Relaxed point defects in Ga14SO20 (P-1)

Each is one defect in a periodic cell, named by the atoms that it adds and removes. Nearby atoms may have rearranged, and its site needn't be the most stable one. Unless it was free, the lattice is the bulk crystal's, which may come from another functional.

Ga in place of one O atom (Ga57O79S4, charge -1), loosely relaxed in r2SCAN:
140
Lattice="6.6568 -8.696 -0.006 1.423 4.2232 -11.3742 8.6849 8.681 0.0132" pbc="T T T"
Ga 8.88 1.321 -11.261
Ga 9.909 10.038 -11.303
Ga 4.444 2.257 -11.174
Ga 12.065 2.278 -11.171
O 8.218 8.977 -11.222
O 7.274 0.046 -11.106
O 6.801 -2.672 -10.928
S 14.995 2.935 -10.897
S 7.272 2.845 -10.849
Ga 7.911 6.353 -10.525
O 4.542 0.668 -10.209
O 12.176 0.692 -10.201
O 4.648 3.573 -9.877
O 12.417 3.588 -9.891
O 4.993 6.528 -9.854
O 12.876 6.503 -9.906
Ga 15.719 4.63 -9.745
Ga 10.697 -0.47 -9.63
Ga 3.575 5.175 -9.595
Ga 11.273 5.164 -9.56
Ga 11.767 8.244 -9.577
Ga 7.268 9.211 -9.628
Ga 6.248 0.391 -9.545
Ga 8.154 4.422 -9.536
O 10.526 9.754 -9.454
O 9.123 -1.742 -9.412
O 9.481 1.009 -9.403
O 2.031 4.124 -9.171
O 10.432 6.923 -9.184
O 9.868 3.92 -9.089
O 7.476 7.492 -8.795
O 6.415 -1.157 -8.537
O 6.52 1.706 -8.262
O 14.26 1.734 -8.3
Ga 2.133 2.486 -8.307
O 14.593 4.693 -8.278
Ga 9.874 2.345 -8.195
O 6.824 4.569 -8.174
Ga 5.37 3.266 -8.095
Ga 13.087 3.287 -8.108
Ga 5.824 6.404 -8.027
Ga 13.57 6.446 -7.999
Ga 8.112 -1.413 -7.892
Ga 9.149 7.244 -7.917
O 3.762 -0.679 -7.791
O 11.351 -0.734 -7.792
O 4.318 5.095 -7.75
O 12.079 5.086 -7.749
O 3.821 2.24 -7.596
O 11.591 2.165 -7.576
O 9.171 5.652 -6.964
O 8.184 -2.991 -6.917
O 7.728 -5.906 -6.786
O 9.441 8.627 -6.751
O 8.457 -0.046 -6.722
O 8.74 2.732 -6.749
Ga 11.711 0.617 -6.614
Ga 4.035 0.694 -6.632
Ga 7.229 1.47 -6.486
Ga 14.916 1.469 -6.505
Ga 6.663 -4.098 -6.44
Ga 7.629 4.572 -6.394
Ga 9.88 -3.311 -6.287
Ga 10.887 5.363 -6.336
O 5.479 -2.569 -6.191
O 13.858 3.249 -6.216
O 6.495 6.159 -6.233
O 6.152 3.221 -6.123
O 13.425 0.347 -6.034
O 5.722 0.401 -5.959
O 11.048 3.806 -5.372
O 3.354 3.826 -5.32
O 10.266 -1.913 -5.172
O 2.902 0.944 -5.166
O 11.285 6.757 -5.21
Ga 5.846 -1.187 -5.064
O 10.599 0.931 -5.145
Ga 6.87 7.499 -5.049
Ga 10.088 8.282 -4.962
Ga 9.082 -0.384 -4.933
Ga 1.826 2.737 -4.866
Ga 9.527 2.722 -4.859
Ga 5.051 3.547 -4.653
Ga 12.758 3.539 -4.731
O 8.339 4.254 -4.662
O 7.267 -4.436 -4.643
O 8.036 1.396 -4.579
O 9.024 10.099 -4.606
O 7.54 -1.448 -4.395
O 8.572 7.183 -4.449
O 12.927 1.968 -3.797
O 5.191 1.968 -3.719
O 4.393 -3.775 -3.556
O 4.729 -0.942 -3.6
O 12.396 -0.915 -3.606
O 5.418 4.976 -3.557
Ga 7.595 -3.054 -3.481
Ga 8.63 5.608 -3.467
Ga 3.213 -2.239 -3.398
Ga 10.86 -2.23 -3.35
Ga 3.632 0.905 -3.275
Ga 11.383 0.913 -3.261
O 2.169 -0.506 -3.119
O 9.852 -0.476 -3.073
Ga 6.914 1.718 -3.121
Ga 14.612 1.711 -3.079
O 2.457 2.462 -3.08
O 10.228 2.477 -3.078
O 10.359 5.387 -2.859
O 9.301 -3.291 -2.848
O 14.75 0.079 -2.213
O 7.338 3.273 -2.206
O 7.026 0.171 -2.085
O 6.254 -5.554 -1.955
O 6.532 -2.737 -1.978
O 7.561 5.99 -1.999
Ga 9.414 -4.857 -1.87
Ga 10.596 3.849 -1.883
Ga 13.183 -0.975 -1.777
Ga 5.045 -4.04 -1.727
Ga 5.459 -0.964 -1.743
Ga 6 4.678 -1.703
Ga 1.068 -0.377 -1.635
Ga 8.724 -0.351 -1.6
O 4.271 0.536 -1.53
O 12.198 0.648 -1.544
O 3.932 -2.31 -1.439
O 11.581 -2.236 -1.437
O 4.46 3.577 -1.293
O 12.246 3.529 -1.168
O 8.9 -1.772 -0.452
S 1.793 1.343 -0.479
S 9.704 1.271 -0.48
Ga 8.098 2.92 -0.482
O 9.967 6.906 -0.463
O 9.506 4.195 -0.359
O 8.418 -4.532 -0.288
Ga 4.551 1.941 -0.285
Ga 12.309 1.934 -0.195
Ga 6.837 -5.8 -0.079

Ga in place of one O atom (Ga57O79S4, charge +2, atomic moments summing to 0.8 μB), loosely relaxed in r2SCAN:
140
Lattice="6.6568 -8.696 -0.006 1.423 4.2232 -11.3742 8.6849 8.681 0.0132" pbc="T T T"
Ga 8.886 1.327 -11.31
Ga 9.892 10.022 -11.26
Ga 4.397 2.257 -11.173
O 7.269 0.067 -11.078
Ga 12.166 2.268 -11.052
O 8.277 8.755 -11.067
O 6.782 -2.719 -10.9
S 7.339 2.908 -10.862
S 14.923 2.875 -10.887
O 7.786 6.027 -10.876
O 4.522 0.689 -10.192
O 12.227 0.653 -10.175
O 4.699 3.598 -9.912
O 5.13 6.516 -9.934
O 12.796 6.499 -9.915
O 12.309 3.621 -9.844
Ga 8.008 4.649 -9.699
Ga 15.692 4.576 -9.709
Ga 10.701 -0.419 -9.646
Ga 3.609 5.189 -9.644
Ga 11.72 8.266 -9.635
Ga 6.224 0.405 -9.54
O 9.551 1.146 -9.483
Ga 11.249 5.221 -9.536
Ga 7.265 9.075 -9.488
O 9.175 -1.707 -9.402
O 10.182 6.981 -9.376
O 10.501 9.773 -9.415
O 2.049 4.126 -9.205
O 9.688 4.16 -9.161
O 6.381 -1.151 -8.55
O 7.399 7.523 -8.467
O 6.555 1.742 -8.297
O 14.24 1.77 -8.308
Ga 2.161 2.502 -8.302
Ga 9.808 2.525 -8.285
O 14.526 4.693 -8.275
O 6.88 4.763 -8.214
Ga 5.399 3.287 -8.136
Ga 13.052 3.307 -8.077
Ga 5.834 6.478 -7.997
Ga 13.534 6.465 -7.983
Ga 8.087 -1.398 -7.911
Ga 9.132 7.27 -7.871
O 11.34 -0.693 -7.833
O 4.354 5.113 -7.801
O 12.33 7.977 -7.813
O 12.001 5.137 -7.738
O 11.499 2.249 -7.594
O 3.851 2.257 -7.586
O 8.104 -3.019 -7.002
O 9.162 5.701 -6.875
O 7.741 -5.898 -6.785
O 8.728 2.783 -6.762
O 8.447 -0.051 -6.72
Ga 4.039 0.659 -6.669
Ga 11.637 0.68 -6.652
O 9.395 8.619 -6.664
Ga 7.243 1.456 -6.515
Ga 14.927 1.533 -6.527
Ga 6.601 -4.069 -6.401
Ga 9.778 -3.4 -6.435
Ga 7.667 4.562 -6.381
Ga 10.886 5.373 -6.259
O 5.448 -2.541 -6.177
O 6.159 3.257 -6.228
O 13.833 3.28 -6.185
O 13.379 0.494 -6.064
O 5.731 0.368 -5.993
O 6.367 6.214 -5.975
O 10.255 -1.886 -5.468
O 11.04 3.802 -5.321
O 3.344 3.865 -5.303
O 2.933 0.944 -5.174
O 11.335 6.757 -5.152
O 10.587 0.9 -5.112
Ga 7.174 7.739 -5.125
Ga 5.877 -1.195 -5.011
Ga 9.054 -0.409 -4.92
Ga 1.828 2.696 -4.886
Ga 10.183 8.299 -4.928
Ga 9.522 2.714 -4.841
Ga 5.031 3.366 -4.763
Ga 12.746 3.528 -4.67
O 7.297 -4.462 -4.634
O 8.017 1.405 -4.58
O 8.312 4.234 -4.615
O 9.016 10.095 -4.576
Ga 11.696 -2.403 -4.45
O 7.588 -1.581 -4.379
O 8.696 7.188 -4.37
O 12.548 -0.897 -3.685
O 5.222 1.889 -3.74
O 12.905 1.961 -3.717
O 5.605 4.732 -3.636
O 4.414 -3.778 -3.513
O 4.738 -0.938 -3.55
Ga 7.663 -3.193 -3.363
Ga 8.643 5.588 -3.426
Ga 3.214 -2.269 -3.341
Ga 3.686 0.867 -3.215
Ga 11.345 0.927 -3.23
O 2.217 -0.488 -3.056
Ga 6.934 1.729 -3.077
Ga 14.619 1.729 -3.054
O 2.518 2.432 -3.111
O 9.786 -0.491 -3.025
O 10.169 2.452 -3.038
O 10.351 5.354 -2.784
Ga 10.044 -2.428 -2.503
O 6.989 0.112 -2.169
O 14.709 0.088 -2.175
O 7.517 5.927 -1.97
O 6.245 -5.554 -1.907
O 6.552 -2.761 -1.904
O 7.227 3.105 -1.888
Ga 9.334 -4.952 -1.846
Ga 13.168 -0.987 -1.773
Ga 10.496 3.798 -1.793
Ga 5.009 -4.061 -1.683
Ga 5.459 -0.978 -1.722
Ga 6.026 4.603 -1.7
Ga 1.043 -0.364 -1.622
Ga 8.64 -0.23 -1.552
O 12.036 0.559 -1.47
O 11.6 -2.36 -1.353
O 3.936 -2.303 -1.401
O 4.372 0.609 -1.427
O 4.456 3.547 -1.227
O 12.197 3.498 -1.139
O 9.067 -1.849 -0.69
S 1.782 1.378 -0.497
S 9.479 1.385 -0.414
O 9.919 6.923 -0.44
O 8.431 -4.529 -0.235
Ga 12.307 1.916 -0.177
Ga 4.631 1.987 -0.204
O 9.442 4.162 -0.25
Ga 6.803 -5.803 -0.025
Ga 7.834 2.907 -0.03

Ga in place of one O atom (Ga57O79S4, charge +4, atomic moments summing to 0.7 μB), loosely relaxed in r2SCAN:
140
Lattice="6.6568 -8.696 -0.006 1.423 4.2232 -11.3742 8.6849 8.681 0.0132" pbc="T T T"
Ga 8.883 1.352 -11.269
Ga 9.953 10.029 -11.296
Ga 12.067 2.233 -11.155
O 7.261 0.019 -11.113
Ga 4.425 2.282 -11.132
O 8.341 8.762 -11.12
O 6.853 -2.707 -11.019
S 7.241 2.886 -10.858
S 14.976 2.858 -10.888
O 7.839 6.008 -10.876
O 12.229 0.647 -10.173
O 4.594 0.691 -10.197
O 12.356 3.569 -9.901
O 5.156 6.443 -9.905
O 12.862 6.482 -9.938
O 4.652 3.637 -9.81
Ga 8.061 4.581 -9.754
Ga 15.74 4.594 -9.812
Ga 3.567 5.209 -9.838
Ga 10.718 -0.423 -9.654
Ga 11.769 8.251 -9.665
Ga 11.296 5.172 -9.625
Ga 7.33 9.173 -9.585
Ga 6.27 0.307 -9.521
O 10.588 9.8 -9.45
O 9.229 -1.743 -9.43
O 9.501 1.064 -9.442
O 10.26 6.969 -9.421
O 9.724 4.114 -9.178
O 2.086 4.204 -9.188
O 6.501 -1.244 -8.551
O 7.523 7.611 -8.583
O 6.641 1.652 -8.296
O 14.259 1.763 -8.298
Ga 2.229 2.535 -8.339
Ga 9.813 2.482 -8.287
O 6.832 4.715 -8.311
O 14.611 4.678 -8.342
Ga 5.524 3.142 -8.171
Ga 13.049 3.268 -8.127
Ga 6.083 6.558 -8.142
Ga 13.59 6.43 -8.01
Ga 8.201 -1.43 -7.859
Ga 9.221 7.297 -7.92
O 12.431 7.967 -7.85
O 11.31 -0.847 -7.777
O 12.06 5.102 -7.791
O 11.515 2.177 -7.633
O 3.909 2.271 -7.585
O 9.175 5.704 -6.954
O 7.777 -5.877 -6.831
O 8.479 -2.99 -6.835
O 8.733 2.803 -6.77
O 9.522 8.667 -6.75
Ga 10.549 -3.073 -6.665
O 8.549 -0.026 -6.731
Ga 4.107 0.645 -6.693
Ga 11.679 0.636 -6.656
Ga 6.65 -4.186 -6.573
Ga 7.283 1.438 -6.483
Ga 14.915 1.441 -6.529
Ga 7.667 4.571 -6.431
Ga 10.9 5.365 -6.344
O 5.597 -2.603 -6.228
O 13.859 3.242 -6.212
O 6.148 3.276 -6.241
O 6.34 6.105 -6.232
O 13.396 0.339 -6.057
O 5.787 0.329 -6
O 11.073 3.83 -5.354
O 3.4 4.085 -5.445
O 2.98 0.943 -5.223
O 11.329 6.748 -5.214
O 10.294 -1.964 -5.127
O 10.636 0.94 -5.133
Ga 6.867 7.492 -5.073
Ga 5.947 -1.246 -5.033
Ga 1.957 2.615 -5.02
Ga 10.133 8.261 -4.982
Ga 8.748 -3.078 -4.854
Ga 9.095 -0.25 -4.885
Ga 9.544 2.775 -4.856
O 7.373 -4.432 -4.733
Ga 5.066 3.575 -4.713
Ga 12.774 3.558 -4.698
O 8.049 1.433 -4.583
O 8.285 4.259 -4.639
O 9.076 10.118 -4.641
O 7.684 -1.555 -4.465
O 8.577 7.195 -4.47
O 5.261 1.996 -3.794
O 12.947 1.987 -3.748
O 4.771 -0.937 -3.599
O 12.451 -0.915 -3.578
O 4.524 -3.76 -3.509
O 5.35 4.927 -3.492
Ga 8.667 5.63 -3.476
Ga 3.241 -2.248 -3.411
Ga 10.978 -2.167 -3.255
Ga 3.736 0.909 -3.3
Ga 11.397 0.944 -3.235
O 2.608 2.511 -3.202
O 2.227 -0.477 -3.142
O 9.897 -0.512 -3.061
Ga 6.947 1.732 -3.073
Ga 14.649 1.685 -3.143
O 10.208 2.468 -3.081
Ga 7.127 -3.92 -2.977
O 9.063 -3.429 -2.927
O 10.383 5.372 -2.835
O 7.047 0.078 -2.225
O 14.76 0.115 -2.186
O 6.367 -5.438 -2.103
O 7.587 5.954 -1.977
Ga 9.553 -4.914 -1.859
O 7.265 3.127 -1.921
O 6.452 -2.732 -1.806
Ga 5.488 -0.939 -1.759
Ga 10.479 3.803 -1.835
Ga 13.216 -0.96 -1.747
Ga 1.095 -0.391 -1.684
Ga 6.085 4.646 -1.698
Ga 8.704 -0.41 -1.631
Ga 4.84 -3.947 -1.527
O 4.413 0.638 -1.493
O 12.1 0.596 -1.48
O 11.597 -2.306 -1.405
O 3.879 -2.245 -1.417
O 12.186 3.49 -1.165
O 4.561 3.551 -1.137
S 1.836 1.409 -0.636
O 8.926 -1.814 -0.485
S 9.476 1.315 -0.495
O 9.966 6.974 -0.421
O 8.444 -4.524 -0.313
O 9.493 4.165 -0.271
Ga 12.32 1.907 -0.193
Ga 4.709 1.955 -0.212
Ga 6.881 -5.784 -0.07
Ga 7.889 2.884 -0.072

Ga in place of one S atom (Ga57O80S3, charge +1), loosely relaxed in r2SCAN:
140
Lattice="6.6568 -8.696 -0.006 1.423 4.2232 -11.3742 8.6849 8.681 0.0132" pbc="T T T"
Ga 8.335 -1.542 -11.37
Ga 8.889 1.357 -11.276
Ga 9.903 9.996 -11.272
Ga 4.377 2.272 -11.206
Ga 12.101 2.268 -11.176
O 7.303 0.067 -11.085
O 8.327 8.738 -11.08
O 6.894 -2.727 -10.955
S 7.253 2.893 -10.877
S 14.943 2.852 -10.883
O 7.845 5.99 -10.904
O 4.545 0.71 -10.213
O 12.231 0.684 -10.203
O 4.641 3.67 -9.972
O 12.855 6.5 -9.951
O 12.357 3.592 -9.901
O 5.156 6.542 -9.9
Ga 15.705 4.566 -9.755
Ga 8.043 4.595 -9.733
Ga 11.741 8.267 -9.653
Ga 10.734 -0.382 -9.618
Ga 11.29 5.187 -9.622
Ga 3.612 5.277 -9.572
Ga 6.242 0.417 -9.545
Ga 7.285 9.109 -9.535
O 9.194 -1.707 -9.418
O 9.502 1.101 -9.429
O 10.231 6.968 -9.4
O 10.525 9.782 -9.426
O 2.071 4.151 -9.272
O 9.721 4.12 -9.2
O 6.42 -1.158 -8.576
O 7.433 7.538 -8.547
O 14.239 1.739 -8.286
O 6.536 1.76 -8.298
Ga 2.146 2.532 -8.319
Ga 9.826 2.51 -8.278
O 6.882 4.706 -8.293
O 14.579 4.693 -8.295
Ga 5.391 3.329 -8.145
Ga 13.08 3.292 -8.124
Ga 5.895 6.487 -7.969
Ga 13.565 6.458 -8.012
Ga 8.107 -1.419 -7.885
Ga 9.144 7.272 -7.906
O 11.339 -0.7 -7.806
O 4.352 5.134 -7.765
O 12.051 5.121 -7.805
O 12.382 7.995 -7.837
O 11.529 2.237 -7.619
O 3.846 2.284 -7.639
O 8.203 -3.025 -6.961
O 9.209 5.674 -6.958
O 7.73 -5.886 -6.797
O 8.732 2.788 -6.773
O 8.425 -0.043 -6.72
Ga 4.013 0.709 -6.695
O 9.488 8.651 -6.738
Ga 11.692 0.686 -6.64
Ga 7.227 1.494 -6.507
Ga 14.919 1.471 -6.506
Ga 6.661 -4.101 -6.432
Ga 7.673 4.597 -6.414
Ga 9.887 -3.343 -6.28
Ga 10.919 5.348 -6.34
O 5.498 -2.545 -6.208
O 6.157 3.273 -6.206
O 13.848 3.265 -6.207
O 6.486 6.133 -6.175
O 5.695 0.418 -5.994
O 13.397 0.387 -5.997
O 11.055 3.802 -5.357
O 3.354 3.799 -5.272
O 10.253 -1.933 -5.175
O 2.928 0.992 -5.167
O 11.355 6.737 -5.241
Ga 5.853 -1.16 -5.069
O 10.584 0.938 -5.15
Ga 6.868 7.519 -5.031
Ga 10.124 8.245 -4.982
Ga 9.08 -0.387 -4.938
Ga 9.525 2.724 -4.854
Ga 1.821 2.715 -4.843
Ga 5.094 3.532 -4.694
Ga 12.759 3.522 -4.701
O 7.296 -4.452 -4.628
O 8.01 1.414 -4.583
O 8.293 4.224 -4.631
O 9.05 10.107 -4.573
O 8.586 7.161 -4.467
O 7.54 -1.472 -4.399
O 5.213 1.981 -3.688
O 12.914 1.973 -3.725
O 4.752 -0.878 -3.559
O 12.364 -0.921 -3.593
O 4.443 -3.773 -3.547
Ga 7.609 -3.069 -3.465
O 5.412 4.927 -3.542
Ga 8.646 5.598 -3.471
Ga 3.208 -2.286 -3.404
Ga 10.871 -2.24 -3.368
Ga 3.701 0.846 -3.34
O 2.214 -0.582 -3.208
Ga 11.35 0.915 -3.234
O 9.831 -0.485 -3.067
Ga 6.947 1.719 -3.072
Ga 14.61 1.669 -3.053
O 10.199 2.464 -3.064
O 9.332 -3.318 -2.841
O 2.469 2.374 -2.838
O 10.362 5.33 -2.847
O 14.655 -0.011 -2.278
O 6.964 0.114 -2.117
O 7.567 5.916 -1.973
O 6.298 -5.627 -1.88
O 6.55 -2.776 -1.949
O 7.262 3.12 -1.922
Ga 9.548 -4.791 -1.79
Ga 13.124 -0.99 -1.755
Ga 10.518 3.798 -1.813
Ga 5.055 -4.078 -1.718
Ga 5.445 -1.007 -1.733
Ga 6.085 4.658 -1.739
Ga 9.697 8.23 -1.699
Ga 8.676 -0.375 -1.616
O 12.074 0.617 -1.455
O 3.932 -2.28 -1.446
O 11.599 -2.287 -1.439
O 4.129 0.699 -1.354
O 12.236 3.533 -1.16
O 4.59 3.597 -1.151
Ga 2.155 1.322 -0.943
O 8.928 -1.781 -0.469
S 9.474 1.325 -0.488
O 9.915 6.822 -0.508
O 8.467 -4.506 -0.254
O 9.48 4.131 -0.258
Ga 12.381 1.951 -0.196
Ga 4.713 2.061 -0.136
Ga 7.889 2.882 -0.074

Ga in place of one S atom (Ga57O80S3, charge +3), loosely relaxed in r2SCAN:
140
Lattice="6.6568 -8.696 -0.006 1.423 4.2232 -11.3742 8.6849 8.681 0.0132" pbc="T T T"
Ga 8.882 1.308 -11.318
Ga 4.369 2.285 -11.195
Ga 12.077 2.259 -11.159
O 7.307 0.051 -11.113
O 8.311 8.772 -11.099
Ga 9.935 10.052 -11.13
O 6.85 -2.716 -10.943
S 7.259 2.89 -10.894
O 7.849 6.006 -10.95
S 14.916 2.851 -10.847
O 12.22 0.65 -10.238
O 4.537 0.716 -10.207
O 5.043 6.472 -10.049
O 4.653 3.65 -9.943
O 12.329 3.588 -9.882
O 12.831 6.517 -9.924
Ga 8.052 4.607 -9.781
Ga 15.697 4.573 -9.75
Ga 10.733 -0.452 -9.692
Ga 6.245 0.406 -9.567
Ga 11.277 5.194 -9.603
Ga 11.747 8.263 -9.612
O 9.171 -1.8 -9.517
O 9.518 1.051 -9.489
Ga 3.605 5.201 -9.546
Ga 7.258 9.104 -9.529
O 10.208 6.987 -9.393
O 10.527 9.775 -9.344
O 2.054 4.133 -9.241
O 9.712 4.125 -9.201
O 6.42 -1.16 -8.577
O 7.413 7.514 -8.57
O 6.552 1.741 -8.316
O 14.224 1.727 -8.274
Ga 2.151 2.543 -8.26
Ga 9.844 2.477 -8.343
O 6.891 4.726 -8.329
O 14.575 4.692 -8.277
Ga 5.41 3.301 -8.147
Ga 13.067 3.295 -8.102
Ga 13.571 6.453 -7.999
Ga 8.123 -1.445 -7.935
O 11.345 -0.736 -7.864
Ga 5.899 6.465 -7.942
Ga 9.124 7.278 -7.892
O 4.369 5.15 -7.754
O 12.038 5.143 -7.77
O 12.374 7.983 -7.795
O 11.525 2.218 -7.616
O 3.855 2.289 -7.603
O 8.214 -3.022 -6.954
O 9.223 5.706 -6.903
O 8.461 -0.076 -6.755
O 8.756 2.758 -6.83
O 7.736 -5.898 -6.748
Ga 11.7 0.644 -6.672
Ga 4.042 0.71 -6.688
O 9.447 8.63 -6.683
Ga 7.26 1.462 -6.538
Ga 14.897 1.473 -6.492
Ga 7.703 4.556 -6.512
Ga 6.663 -4.094 -6.417
Ga 9.897 -3.323 -6.263
O 6.173 3.279 -6.253
Ga 10.938 5.423 -6.286
O 5.48 -2.551 -6.18
O 13.852 3.258 -6.191
O 6.552 6.127 -6.152
O 5.718 0.426 -5.976
O 13.396 0.356 -5.99
O 11.058 3.86 -5.331
O 10.3 -1.911 -5.167
O 10.612 0.943 -5.163
O 3.398 3.823 -5.249
Ga 5.881 -1.159 -5.07
O 2.955 0.971 -5.13
O 11.286 6.812 -5.094
Ga 6.886 7.513 -4.99
Ga 9.092 -0.389 -4.946
Ga 9.585 2.67 -4.937
Ga 10.11 8.34 -4.922
Ga 1.844 2.737 -4.839
Ga 12.76 3.525 -4.693
Ga 5.17 3.623 -4.716
O 8.257 4.095 -4.725
O 7.306 -4.451 -4.612
O 8.058 1.385 -4.61
O 9.062 10.083 -4.546
O 7.556 -1.469 -4.387
O 8.593 7.168 -4.236
O 12.924 1.971 -3.723
O 5.329 2.077 -3.708
O 4.726 -0.843 -3.565
O 4.392 -3.76 -3.528
Ga 7.635 -3.064 -3.457
O 12.406 -0.875 -3.541
O 5.523 4.997 -3.529
Ga 8.484 5.373 -3.545
Ga 10.909 -2.205 -3.353
Ga 3.877 0.953 -3.409
Ga 3.24 -2.245 -3.344
Ga 11.342 0.952 -3.229
O 9.854 -0.462 -3.055
Ga 7.053 1.785 -3.077
O 10.206 2.537 -3.088
Ga 14.61 1.653 -3.038
O 9.367 -3.309 -2.853
O 2.093 -0.392 -2.91
O 2.504 2.363 -2.895
O 10.221 5.495 -2.753
O 14.722 0.086 -2.056
O 6.979 0.163 -2.134
Ga 9.284 7.37 -2.145
O 6.546 -2.762 -1.959
O 7.346 3.238 -1.959
O 7.681 6.035 -1.976
O 6.273 -5.607 -1.913
Ga 9.553 -4.807 -1.84
Ga 10.485 3.846 -1.798
Ga 5.05 -4.079 -1.718
Ga 5.471 -0.98 -1.736
Ga 13.085 -0.877 -1.682
Ga 6.066 4.701 -1.662
Ga 8.682 -0.362 -1.61
O 3.907 -2.251 -1.454
O 11.627 -2.283 -1.416
O 4.12 0.7 -1.42
O 12.039 0.68 -1.435
Ga 2.046 0.998 -1.326
O 4.586 3.563 -1.193
O 12.203 3.578 -1.155
O 8.918 -1.808 -0.493
S 9.462 1.354 -0.482
O 9.884 7.02 -0.409
O 8.455 -4.647 -0.314
Ga 4.716 2.022 -0.184
Ga 12.347 2.006 -0.171
O 9.482 4.204 -0.225
Ga 6.873 -5.828 -0.068
Ga 7.902 2.927 -0.064

Ga in place of one S atom (Ga57O80S3, charge +5), loosely relaxed in r2SCAN:
140
Lattice="6.6568 -8.696 -0.006 1.423 4.2232 -11.3742 8.6849 8.681 0.0132" pbc="T T T"
Ga 8.154 -1.456 -11.321
Ga 8.844 1.353 -11.299
Ga 9.324 7.203 -11.271
Ga 4.472 2.358 -11.227
Ga 10.086 10.205 -11.205
O 7.245 0.159 -11.073
Ga 11.975 2.235 -11.103
O 8.217 8.751 -11.15
O 7.796 6.013 -11
O 6.841 -2.709 -10.933
S 7.203 2.955 -10.936
S 14.977 2.846 -10.828
O 12.184 0.613 -10.25
O 4.528 0.771 -10.23
O 4.931 6.467 -10.043
O 12.355 3.599 -9.923
O 4.638 3.684 -9.901
O 12.805 6.531 -9.933
Ga 8.027 4.643 -9.772
Ga 10.691 -0.459 -9.67
Ga 15.697 4.601 -9.725
Ga 11.282 5.19 -9.628
Ga 11.755 8.306 -9.641
O 9.102 -1.799 -9.498
Ga 6.193 0.447 -9.512
O 9.505 1.073 -9.505
Ga 7.228 9.097 -9.537
Ga 3.598 5.216 -9.412
O 10.165 7.029 -9.431
O 10.559 9.826 -9.409
O 2.058 4.145 -9.267
O 9.703 4.128 -9.252
O 6.396 -1.14 -8.57
O 7.388 7.5 -8.588
O 14.208 1.728 -8.301
O 6.565 1.784 -8.3
Ga 9.822 2.495 -8.343
Ga 2.176 2.553 -8.284
O 14.558 4.707 -8.283
O 6.882 4.755 -8.304
Ga 5.422 3.332 -8.114
Ga 13.057 3.299 -8.113
Ga 13.544 6.465 -7.999
Ga 8.086 -1.435 -7.897
O 11.32 -0.739 -7.851
Ga 5.898 6.493 -7.853
Ga 9.099 7.281 -7.903
O 12.026 5.136 -7.804
O 12.371 8.009 -7.829
O 11.517 2.209 -7.66
O 4.38 5.161 -7.675
O 3.865 2.318 -7.587
O 8.211 -3.026 -6.948
O 9.225 5.707 -6.94
O 7.738 -5.882 -6.8
O 8.762 2.771 -6.823
O 9.468 8.659 -6.752
O 8.455 -0.07 -6.732
Ga 4.061 0.718 -6.716
Ga 11.707 0.654 -6.684
Ga 7.274 1.487 -6.524
Ga 14.887 1.472 -6.514
Ga 7.71 4.601 -6.465
Ga 6.648 -4.095 -6.432
Ga 10.923 5.369 -6.309
Ga 9.873 -3.332 -6.217
O 5.493 -2.533 -6.193
O 6.187 3.3 -6.206
O 13.856 3.25 -6.217
O 6.563 6.148 -6.092
O 13.397 0.345 -6
O 5.722 0.463 -5.955
O 11.101 3.808 -5.367
O 10.646 0.926 -5.151
O 2.965 0.973 -5.167
O 3.394 3.816 -5.196
O 11.332 6.766 -5.178
O 10.31 -1.927 -5.134
Ga 5.928 -1.145 -5.099
Ga 10.129 8.286 -5.022
Ga 9.127 -0.383 -4.935
Ga 1.833 2.716 -4.939
Ga 9.618 2.675 -4.946
Ga 6.944 7.533 -4.942
Ga 12.787 3.478 -4.703
Ga 5.172 3.631 -4.686
O 8.343 4.141 -4.741
O 7.306 -4.46 -4.632
O 8.082 1.396 -4.6
O 9.073 10.123 -4.604
O 7.586 -1.458 -4.368
O 8.631 7.357 -4.2
O 13.016 1.946 -3.689
O 4.401 -3.792 -3.553
O 4.802 -0.834 -3.567
O 5.31 2.095 -3.626
Ga 7.67 -3.081 -3.489
O 12.454 -0.893 -3.472
Ga 3.911 0.9 -3.492
Ga 3.241 -2.299 -3.416
O 5.541 4.979 -3.446
Ga 10.891 -2.233 -3.336
Ga 11.412 0.939 -3.237
O 2.227 -0.575 -3.095
Ga 7.063 1.784 -3.094
O 10.261 2.514 -3.093
Ga 8.242 4.845 -3.132
O 9.89 -0.481 -3.034
Ga 14.74 1.76 -3.036
O 2.403 2.257 -2.867
O 9.372 -3.374 -2.83
O 10.12 5.391 -2.774
Ga 9.276 7.23 -2.387
O 6.983 0.203 -2.112
O 7.405 3.395 -2.116
O 6.591 -2.781 -1.971
O 7.698 6.183 -1.923
O 8.791 9.121 -1.861
O 6.29 -5.534 -1.848
Ga 9.446 -4.893 -1.828
Ga 5.586 -1.107 -1.818
Ga 10.532 3.811 -1.781
Ga 5.023 -4.061 -1.733
Ga 1.948 0.724 -1.742
Ga 12.952 -1.019 -1.595
Ga 8.699 -0.328 -1.616
O 3.948 -2.3 -1.511
Ga 5.871 4.617 -1.53
O 11.55 -2.34 -1.353
O 12.131 0.657 -1.435
O 3.776 0.662 -1.282
O 4.481 3.434 -1.199
O 12.227 3.555 -1.131
O 10.018 7.152 -0.565
O 8.869 -1.788 -0.502
S 9.448 1.419 -0.509
O 8.4 -4.712 -0.277
Ga 12.339 1.986 -0.153
O 9.463 4.265 -0.248
Ga 4.601 1.933 -0.132
